Relaxed structures from a DFT study of randomly placed Mo vacancies in Mo3Al (Pm-3n); 6.2 per 100 lattice sites, or 8% of the Mo sites

They can include metastable forms, forms that only their symmetry keeps from distorting, and reference structures, such as a clean host or a free molecule. Many lattices were held, and may come from another functional. Learned potentials proposed many of the starting structures, and made any amorphous part.

A periodic cell (48 Al and 132 Mo atoms), relaxed in PBEsol with the lattice free:
180
Lattice="-0.0029 -9.7546 -9.7403 -0.0101 -9.7625 9.7484 -14.6968 -0.0098 0.0055" pbc="T T T"
Al -9.795 -9.761 -9.709
Al -4.917 -9.744 -9.723
Mo -13.49 -9.863 -7.34
Mo -8.593 -9.761 -7.265
Mo -6.118 -9.756 -7.28
Mo -1.212 -9.828 -7.298
Mo -11.047 -9.746 -7.255
Mo -3.667 -9.74 -7.287
Al -12.377 -7.316 -7.122
Mo -9.804 -12.185 -6.07
Mo -4.899 -12.21 -6.06
Mo -0.017 -12.206 -6.081
Mo -9.698 -7.324 -6.084
Mo -4.897 -7.316 -6.039
Mo -12.259 -13.38 -4.865
Mo -2.471 -13.442 -4.874
Mo -7.359 -10.992 -4.862
Mo -2.455 -10.982 -4.857
Mo -12.256 -10.898 -4.862
Al -14.658 -9.711 -4.901
Mo -7.354 -8.538 -4.891
Mo -2.427 -8.54 -4.9
Mo -7.352 -6.107 -4.89
Mo -2.432 -6.093 -4.888
Al -14.639 -4.976 -4.913
Mo -7.341 -13.429 -4.848
Al -9.846 -9.705 -4.808
Al -4.897 -9.702 -4.809
Al -9.855 -4.957 -4.809
Al -4.886 -4.934 -4.813
Mo -4.92 -12.23 -3.664
Mo -0.019 -12.187 -3.655
Mo -0.114 -7.329 -3.661
Mo -9.783 -12.206 -3.647
Al -12.208 -7.329 -2.641
Mo -1.237 -9.755 -2.458
Al -7.341 -7.328 -2.465
Al -2.553 -7.323 -2.472
Mo -13.457 -4.872 -2.465
Mo -1.223 -4.89 -2.468
Al -12.311 -17.07 -2.377
Al -2.456 -17.082 -2.41
Mo -11.031 -14.663 -2.419
Mo -3.699 -14.658 -2.422
Mo -13.489 -14.63 -2.431
Mo -8.582 -14.639 -2.427
Mo -6.126 -14.612 -2.421
Mo -1.231 -14.638 -2.44
Al -12.259 -12.218 -2.433
Al -7.355 -12.165 -2.358
Al -2.461 -12.215 -2.438
Mo -13.467 -9.769 -2.447
Mo -11.02 -9.816 -2.366
Mo -8.571 -9.762 -2.437
Mo -6.131 -9.773 -2.4
Mo -3.705 -9.791 -2.393
Mo -8.576 -4.884 -2.42
Mo -6.131 -4.872 -2.397
Mo -3.679 -4.853 -2.409
Mo -11.04 -4.828 -2.401
Al -7.35 -2.443 -2.433
Mo -4.914 -17.064 -1.297
Mo -9.822 -7.356 -1.344
Mo -0.005 -7.316 -1.299
Mo -9.781 -17.072 -1.2
Mo -9.837 -12.234 -1.2
Mo -4.867 -12.227 -1.216
Mo -0.015 -12.209 -1.202
Mo -4.926 -7.353 -1.214
Mo -14.68 -2.426 -1.21
Mo -9.823 -2.446 -1.218
Mo -4.892 -2.432 -1.221
Al -0.02 -19.315 -0.003
Mo -7.363 -18.292 0.009
Mo -2.561 -18.273 0.028
Mo -2.56 -15.873 0.022
Mo -7.36 -15.804 0.012
Al -0.01 -14.831 -0.005
Al -9.79 -14.637 0.045
Al -4.926 -14.641 0.025
Mo -12.29 -13.432 0.048
Mo -2.429 -13.424 0.014
Mo -7.349 -13.344 0.03
Mo -12.259 -10.996 0.006
Mo -2.419 -10.985 -0.028
Al -14.7 -9.76 -0.001
Al -9.726 -9.807 0.007
Mo -7.315 -8.638 -0.018
Mo -12.252 -8.533 -0.036
Mo -2.436 -8.534 -0.015
Mo -7.362 -6.167 -0.019
Mo -12.265 -6.136 -0.048
Mo -2.423 -6.113 0.001
Al -14.693 -4.884 -0.02
Al -9.801 -4.919 -0.009
Al -4.901 -4.909 0.004
Mo -7.351 -3.678 -0.001
Mo -2.455 -3.652 -0.003
Mo -12.246 -3.65 -0.039
Mo -12.278 -1.206 0.006
Mo -7.35 -1.225 0.008
Mo -2.423 -1.203 -0.006
Mo -12.16 -18.252 0.071
Mo -12.15 -15.906 0.077
Al -4.89 -9.816 0.065
Mo -9.791 -7.353 1.147
Mo -9.868 -12.232 1.241
Mo -0.009 -12.206 1.209
Mo -4.922 -7.345 1.172
Mo -0.032 -7.313 1.207
Mo -9.797 -2.45 1.217
Mo -4.906 -2.444 1.225
Mo -0.003 -2.422 1.192
Mo -9.811 -17.073 1.328
Mo -4.897 -17.071 1.253
Mo -4.94 -12.234 1.251
Al -7.326 -17.064 2.422
Al -2.316 -17.073 2.444
Mo -13.484 -14.514 2.415
Mo -1.223 -14.547 2.444
Al -7.384 -12.129 2.393
Al -2.512 -12.121 2.43
Mo -6.069 -9.772 2.444
Mo -13.53 -9.716 2.411
Mo -11.027 -9.721 2.379
Al -12.254 -7.325 2.43
Al -7.28 -7.33 2.435
Mo -13.483 -4.903 2.439
Mo -11.029 -4.904 2.427
Mo -8.578 -4.912 2.417
Mo -6.126 -4.874 2.413
Mo -3.682 -4.882 2.416
Mo -1.233 -4.907 2.428
Al -12.243 -2.469 2.439
Al -7.352 -2.454 2.447
Al -2.459 -2.454 2.434
Mo -3.667 -14.652 2.464
Mo -11.064 -14.637 2.502
Mo -8.598 -14.618 2.499
Mo -6.125 -14.618 2.48
Mo -8.521 -9.718 2.452
Mo -1.318 -9.727 2.458
Al -2.537 -7.356 2.465
Al -12.266 -12.101 2.563
Mo -9.797 -7.353 3.63
Mo -9.792 -12.248 3.684
Mo -4.948 -12.22 3.679
Mo -0.053 -12.227 3.666
Mo -14.701 -7.34 3.688
Mo -12.268 -13.489 4.887
Mo -7.367 -13.418 4.869
Mo -2.445 -13.409 4.872
Mo -7.333 -10.964 4.894
Mo -2.457 -10.944 4.889
Al -14.618 -9.822 4.873
Al -9.874 -9.813 4.862
Al -4.878 -9.603 4.85
Mo -12.255 -8.603 4.882
Mo -7.443 -8.535 4.864
Mo -2.317 -8.53 4.906
Mo -12.241 -6.169 4.887
Mo -7.468 -6.124 4.861
Mo -2.359 -6.124 4.875
Al -4.911 -5.079 4.861
Al -14.672 -4.909 4.886
Al -9.833 -4.889 4.869
Mo -9.782 -12.233 6.089
Mo -4.913 -12.172 6.077
Mo -0.015 -12.24 6.076
Mo -9.816 -7.344 6.113
Mo -0.007 -7.353 6.188
Al -12.258 -12.13 7.213
Al -2.455 -12.192 7.306
Mo -8.587 -9.752 7.309
Mo -6.124 -9.773 7.32
Mo -3.7 -9.762 7.327
Mo -1.224 -9.768 7.286
Mo -11.036 -9.71 7.349
Al -7.308 -7.313 7.286
Mo -13.487 -9.741 7.351

A periodic cell (48 Al and 132 Mo atoms), relaxed in PBEsol with the lattice free:
180
Lattice="4.8813 -9.7592 4.8624 14.6648 4.8874 -0.0057 -0.004 4.8822 14.5962" pbc="T T T"
Mo 14.625 2.456 1.22
Mo 9.81 2.414 1.262
Al 2.433 -2.41 2.433
Mo 1.198 0.003 2.419
Mo 8.571 -0.019 2.446
Mo 10.976 0.002 2.43
Mo 13.442 0.022 2.436
Mo 15.876 0.043 2.413
Mo 13.383 4.917 2.445
Al 7.379 -2.443 2.48
Mo 3.658 0.006 2.452
Mo 6.106 -0.001 2.452
Al 7.39 2.447 2.47
Al 12.156 2.471 2.498
Mo 14.666 -2.443 3.593
Mo 4.881 2.405 3.636
Mo 14.65 2.438 3.666
Mo 4.868 -2.492 3.759
Al 4.844 -4.99 4.835
Mo 2.456 -3.732 4.759
Mo 2.469 1.202 4.82
Al 9.765 4.852 4.779
Mo 7.338 -8.52 4.882
Mo 7.386 -6.083 4.883
Mo 12.159 -6.089 4.871
Al 14.626 -4.885 4.903
Al 9.767 -4.648 4.891
Mo 7.189 -3.655 4.87
Mo 12.315 -3.647 4.872
Mo 17.049 -3.572 4.947
Mo 2.448 -1.33 4.886
Mo 7.237 -1.239 4.873
Mo 12.309 -1.234 4.885
Al 9.778 -0.182 4.873
Al 4.852 -0.076 4.929
Al 14.736 -0.026 4.886
Mo 7.294 1.189 4.882
Mo 12.254 1.2 4.892
Mo 7.286 3.642 4.893
Mo 12.258 3.669 4.898
Al 14.709 4.894 4.905
Mo 9.786 2.422 5.939
Mo 4.907 -7.384 6.018
Mo 9.787 -7.297 6.068
Mo 14.665 -2.436 6.093
Mo 4.864 2.445 6.065
Mo 14.626 2.421 6.109
Mo 15.89 -4.775 7.23
Al 7.335 -2.445 7.244
Al 17.131 -2.147 7.229
Al 7.311 -7.293 7.282
Mo 8.535 -4.897 7.29
Mo 11.087 -4.932 7.308
Mo 5.996 -4.842 7.27
Al 2.434 -2.534 7.294
Al 12.217 -2.487 7.272
Mo 3.539 0.007 7.322
Mo 6.04 0.006 7.314
Mo 8.557 0.007 7.272
Mo 11.05 0.001 7.276
Mo 13.535 0.003 7.287
Al 2.392 2.408 7.279
Al 7.338 2.429 7.286
Al 12.213 2.429 7.318
Mo 8.572 4.882 7.268
Mo 11.049 4.88 7.262
Mo 13.507 4.875 7.294
Mo 4.873 -7.342 8.432
Mo 4.897 -2.438 8.408
Mo 9.78 -2.434 8.372
Mo 9.784 2.437 8.433
Mo 14.698 -2.425 8.466
Mo 4.859 2.449 8.497
Mo 14.663 2.46 8.549
Mo 14.642 7.368 8.491
Al 4.842 -4.87 9.643
Mo 7.297 -6.108 9.713
Al 9.753 -4.873 9.675
Mo 7.307 -3.65 9.683
Mo 12.214 -3.674 9.709
Mo 17.102 -3.641 9.685
Mo 2.468 -1.23 9.742
Mo 7.327 -1.221 9.679
Mo 12.243 -1.223 9.691
Al 4.881 -0.006 9.711
Al 9.788 0 9.686
Al 14.694 0.017 9.667
Mo 2.466 1.229 9.734
Mo 7.332 1.225 9.714
Mo 12.224 1.23 9.749
Mo 2.442 3.731 9.703
Mo 7.344 3.663 9.721
Al 9.8 4.88 9.716
Al 14.72 4.902 9.662
Mo 12.244 6.114 9.737
Mo 17.096 -1.195 9.792
Mo 17.111 1.232 9.787
Mo 12.23 3.667 9.752
Mo 9.762 -2.441 10.85
Mo 4.851 -7.27 10.925
Mo 4.888 -2.442 10.878
Mo 14.664 -2.445 10.918
Mo 9.794 2.443 10.946
Mo 4.889 2.45 10.948
Mo 14.665 7.342 10.944
Mo 14.64 2.453 11.008
Mo 8.536 -4.86 12.115
Mo 11.002 -4.879 12.125
Mo 6.1 -4.841 12.116
Al 12.217 -2.438 12.133
Mo 6.105 0.025 12.123
Mo 8.558 0.023 12.112
Mo 13.448 -0.019 12.114
Mo 15.869 -0.008 12.133
Mo 13.456 4.92 12.118
Mo 15.873 4.92 12.127
Al 7.33 -2.392 12.18
Al 17.101 -2.443 12.159
Mo 3.654 -0.013 12.164
Mo 10.995 0.015 12.158
Mo 18.325 0.042 12.159
Al 7.343 2.44 12.187
Al 12.27 2.447 12.24
Al 2.445 2.462 12.153
Al 17.054 2.459 12.215
Mo 3.662 4.916 12.167
Mo 6.107 4.872 12.171
Mo 8.56 4.882 12.173
Mo 11.003 4.874 12.182
Al 12.216 7.341 12.187
Mo 4.877 -2.453 13.412
Mo 9.802 -2.469 13.351
Mo 14.663 -2.436 13.377
Mo 4.878 2.425 13.39
Mo 9.774 2.414 13.428
Mo 9.774 7.336 13.449
Mo 14.658 7.345 13.386
Al 4.9 -4.854 14.581
Al 9.767 -4.876 14.572
Mo 12.225 -3.652 14.586
Mo 7.34 -3.558 14.601
Mo 12.22 -1.21 14.591
Mo 17.093 -1.195 14.595
Al 4.931 -0.06 14.583
Al 9.692 -0.05 14.588
Al 14.651 0.069 14.553
Mo 7.301 1.15 14.635
Mo 2.441 1.218 14.596
Mo 12.16 1.216 14.648
Mo 7.312 3.602 14.624
Mo 2.431 3.665 14.596
Mo 17.111 3.658 14.639
Al 14.648 4.843 14.551
Al 4.879 4.871 14.611
Al 9.749 4.86 14.612
Mo 7.314 6.107 14.628
Mo 12.208 6.114 14.629
Mo 12.209 8.605 14.616
Mo 17.124 1.266 14.655
Mo 12.181 3.666 14.663
Mo 9.779 -2.466 15.811
Mo 14.661 -2.422 15.813
Mo 14.664 2.456 15.762
Mo 4.826 -2.449 15.909
Mo 4.882 2.423 15.87
Mo 9.773 2.421 15.895
Mo 6.108 -4.877 17.007
Al 7.273 -2.393 17.019
Al 12.215 -2.438 17.042
Mo 6.09 0.043 17.018
Mo 10.974 -0.01 17.012
Mo 13.443 0.006 17.024
Mo 15.877 0.024 17.031
Mo 18.322 0.027 16.996
Mo 3.67 0.058 16.974
Mo 8.552 0 17.06
Al 12.171 2.442 17.088
Al 17.124 2.498 17.132
Mo 9.763 -2.413 18.254
Al 19.514 0.05 19.412

A periodic cell (48 Al and 132 Mo atoms), relaxed in PBEsol with the lattice free:
180
Lattice="0.0014 -9.7183 -9.7943 0.0115 -9.7223 9.7981 -14.6268 -4.8504 -0.0066" pbc="T T T"
Mo -9.735 -12.156 -8.569
Mo -4.843 -12.154 -8.575
Mo -13.533 -14.582 -7.387
Mo -11.025 -14.558 -7.366
Mo -8.515 -14.554 -7.358
Al -2.351 -12.088 -7.371
Mo -6.019 -9.695 -7.372
Al -12.19 -12.175 -7.346
Al -7.278 -12.113 -7.285
Mo -3.656 -9.702 -7.317
Mo -14.589 -16.96 -6.162
Mo -9.77 -12.206 -6.119
Mo -4.794 -12.155 -6.123
Mo -14.592 -12.146 -6.121
Mo -12.23 -18.133 -4.879
Mo -7.29 -15.765 -4.92
Al -9.778 -14.624 -4.906
Al -4.872 -14.542 -4.902
Mo -12.199 -13.486 -4.892
Mo -7.3 -13.34 -4.893
Mo -2.454 -13.254 -4.878
Mo -12.201 -11.003 -4.901
Mo -2.49 -10.827 -4.859
Al -9.701 -9.798 -4.887
Al -4.918 -9.736 -4.869
Al 0.001 -9.732 -4.892
Mo -7.323 -8.583 -4.888
Mo -2.465 -6.191 -4.914
Al -0.022 -4.895 -4.886
Mo -9.742 -17.005 -3.688
Mo -4.818 -16.958 -3.686
Mo -9.79 -12.214 -3.666
Mo -0.004 -12.156 -3.687
Mo -9.739 -7.314 -3.677
Mo -4.871 -7.322 -3.66
Mo -0.012 -7.305 -3.667
Mo -4.841 -12.154 -3.597
Mo -8.492 -19.474 -2.45
Mo -13.394 -19.399 -2.471
Mo -10.943 -19.402 -2.467
Al -7.3 -17.04 -2.535
Al -12.173 -16.944 -2.498
Mo -3.646 -14.592 -2.461
Mo -1.188 -14.596 -2.495
Al -7.316 -12.113 -2.512
Mo -10.977 -9.733 -2.456
Al -12.187 -7.292 -2.457
Al -2.446 -7.327 -2.48
Mo -3.718 -4.851 -2.456
Al -2.41 -17.001 -2.44
Mo -10.973 -14.55 -2.423
Mo -8.523 -14.574 -2.443
Mo -6.082 -14.58 -2.408
Mo -13.422 -14.548 -2.411
Al -2.42 -12.199 -2.404
Al -12.213 -12.149 -2.447
Mo -3.665 -9.752 -2.406
Mo -1.236 -9.763 -2.41
Mo -13.438 -9.728 -2.433
Mo -8.528 -9.675 -2.399
Mo -6.095 -9.696 -2.37
Al -7.263 -7.218 -2.448
Mo -1.289 -4.864 -2.45
Mo -14.578 -21.868 -1.234
Mo -14.585 -16.966 -1.226
Mo -9.732 -17.005 -1.236
Mo -4.885 -16.999 -1.23
Mo -9.748 -12.124 -1.216
Mo -4.894 -12.105 -1.159
Mo -14.622 -7.317 -1.229
Mo -9.736 -7.306 -1.227
Mo -4.837 -7.338 -1.214
Mo -0.044 -7.278 -1.206
Mo -2.405 -10.983 -0.067
Al -4.908 -4.846 -0.053
Mo -12.185 -23.092 -0.023
Mo -12.185 -20.65 -0.006
Mo -7.28 -20.652 -0.012
Al -4.767 -19.476 -0.013
Al -9.73 -19.439 -0.005
Mo -12.185 -18.224 -0.015
Mo -7.269 -18.22 0
Mo -2.44 -18.169 -0.021
Mo -12.195 -15.792 0.017
Mo -7.285 -15.797 -0.02
Mo -2.439 -15.787 0.007
Al -9.75 -14.577 0.006
Al -0.052 -14.555 -0.006
Al -4.823 -14.516 0.043
Mo -12.194 -13.357 0.031
Mo -7.317 -13.362 -0.041
Mo -12.248 -10.906 -0.01
Mo -7.345 -10.933 -0.036
Al -0.019 -9.705 0.042
Mo -2.446 -8.556 0.014
Mo -12.245 -8.511 -0.011
Mo -7.301 -8.499 -0.02
Mo -12.19 -6.073 -0.012
Mo -2.505 -6.017 -0.019
Al -9.751 -4.846 -0.02
Mo -7.308 -3.618 0.034
Mo -2.493 -3.539 -0.038
Al -0.076 -0.049 0.009
Al -4.846 -9.772 0.136
Al -9.806 -9.703 0.084
Mo -7.333 -6.071 0.063
Al -0.12 -4.868 0.075
Mo -14.599 -21.882 1.21
Mo -9.739 -17.012 1.227
Mo -4.851 -17.01 1.216
Mo -9.714 -12.171 1.232
Mo -14.606 -12.129 1.247
Mo 0.004 -12.139 1.23
Mo -14.549 -7.348 1.244
Mo -9.697 -7.225 1.235
Mo -4.904 -7.237 1.23
Mo -13.412 -19.462 2.442
Mo -8.516 -19.421 2.432
Al -2.48 -12.2 2.396
Al -7.237 -12.141 2.377
Mo -13.377 -9.665 2.406
Al -2.427 -7.258 2.448
Mo -6.027 -4.841 2.428
Mo -10.951 -19.452 2.467
Al -2.37 -17.099 2.463
Al -12.2 -17.008 2.452
Al -7.288 -17.015 2.463
Mo -3.647 -14.672 2.518
Mo -10.982 -14.568 2.457
Mo -8.525 -14.574 2.456
Mo -6.069 -14.612 2.474
Mo -1.224 -14.63 2.475
Mo -13.471 -14.545 2.454
Al -12.125 -12.047 2.454
Mo -8.53 -9.716 2.45
Mo -6.143 -9.703 2.468
Mo -1.364 -9.747 2.464
Al -12.119 -7.286 2.48
Al -7.299 -7.31 2.515
Mo -3.535 -4.791 2.455
Mo -4.892 -12.184 3.615
Mo -9.752 -17.033 3.679
Mo -4.827 -17.031 3.685
Mo -0.028 -12.178 3.669
Mo -14.594 -12.129 3.656
Mo -9.68 -12.146 3.663
Mo -9.709 -7.273 3.677
Mo -4.864 -7.236 3.657
Mo -7.319 -13.297 4.828
Al -9.747 -9.673 4.848
Al -4.868 -9.67 4.822
Al -0.048 -4.828 4.788
Mo -12.172 -18.253 4.894
Mo -7.317 -15.863 4.884
Mo -12.176 -15.792 4.897
Al -14.613 -14.575 4.879
Al -9.728 -14.575 4.904
Mo -2.439 -13.421 4.887
Mo -12.17 -13.339 4.877
Mo -2.425 -10.943 4.884
Mo -12.204 -10.834 4.892
Mo -7.302 -10.844 4.881
Mo -2.39 -8.494 4.907
Mo -2.461 -6.041 4.914
Al -4.913 -14.592 4.964
Mo -4.822 -12.108 6.033
Mo -0.012 -12.173 6.12
Mo -14.603 -12.106 6.104
Mo -9.719 -12.103 6.103
Mo -13.394 -14.57 7.346
Mo -10.904 -14.577 7.333
Mo -8.443 -14.575 7.33
Al -7.235 -12.216 7.309
Al -12.148 -12.127 7.321
Mo -3.663 -9.686 7.276
Mo -1.199 -9.689 7.318
Al -2.431 -12.113 7.362
Mo -6.077 -9.744 7.361
Mo -4.854 -12.147 8.546
Mo -9.706 -12.137 8.559
